Relaxed surfaces of MgHg2Cd2Te5 (I-4m2)

Miller indices refer to the conventional cell with roughly a = 4.7 Å, c = 32.9 Å. A slab's termination, or an adsorbate's site, needn't be the most stable one. Unless it was free, the lattice is the bulk crystal's, which may come from another functional.

A (100) slab (16 Cd, 16 Hg, 8 Mg and 40 Te atoms), relaxed in r2SCAN+rVV10 with the first 20 atoms held:
80
Lattice="4.5512 0 0 0 32.0612 0 0 0 30.3091" pbc="T T F"
Cd 2.276 3.168 14.017
Te 0 4.782 14.017
Hg 2.276 9.629 14.017
Te 0 11.248 14.017
Mg 2.276 16.031 14.017
Te 0 17.574 14.017
Hg 2.276 22.432 14.017
Te 0 24.046 14.017
Cd 2.276 28.893 14.017
Te 0 30.518 14.017
Mg 0 0 16.292
Te 2.276 1.543 16.292
Hg 0 6.401 16.292
Te 2.276 8.015 16.292
Cd 0 12.863 16.292
Te 2.276 14.488 16.292
Cd 0 19.199 16.292
Te 2.276 20.813 16.292
Hg 0 25.66 16.292
Te 2.276 27.279 16.292
Te 2.276 8.143 6.747
Te 2.276 20.991 6.716
Te 2.276 1.74 6.764
Te 2.276 14.655 6.844
Te 2.276 27.439 6.803
Mg 0 0.482 7.558
Hg 0 6.832 7.63
Cd 0 19.699 7.612
Cd 0 13.327 7.659
Hg 0 26.13 7.683
Hg 2.276 22.349 9.146
Cd 2.276 3.119 9.196
Hg 2.276 9.529 9.153
Mg 2.276 16.024 9.244
Cd 2.276 28.847 9.218
Te 0 11.213 9.435
Te 0 17.619 9.425
Te 0 30.524 9.41
Te 0 4.772 9.452
Te 0 24.023 9.454
Te 2.276 1.609 11.642
Te 2.276 8.088 11.635
Te 2.276 14.541 11.645
Te 2.276 20.886 11.633
Te 2.276 27.35 11.644
Mg 0 0.016 11.72
Cd 0 12.869 11.72
Hg 0 25.694 11.744
Hg 0 6.449 11.753
Cd 0 19.242 11.752
Cd 2.276 3.211 18.557
Hg 2.276 9.664 18.565
Mg 2.276 16.046 18.59
Hg 2.276 22.48 18.556
Cd 2.276 28.9 18.59
Te 0 4.856 18.676
Te 0 11.319 18.665
Te 0 17.64 18.667
Te 0 24.119 18.674
Te 0 30.571 18.664
Te 2.276 1.588 20.884
Te 2.276 7.993 20.855
Te 2.276 14.494 20.899
Te 2.276 20.803 20.857
Te 2.276 27.243 20.874
Cd 0 12.816 21.091
Cd 0 19.149 21.113
Mg 0 32.054 21.065
Hg 0 6.319 21.164
Hg 0 25.56 21.156
Hg 2.276 10.099 22.626
Cd 2.276 29.357 22.65
Cd 2.276 3.668 22.697
Hg 2.276 22.863 22.68
Mg 2.276 16.513 22.751
Te 0 11.409 23.506
Te 0 17.771 23.545
Te 0 30.685 23.465
Te 0 4.96 23.593
Te 0 24.174 23.562
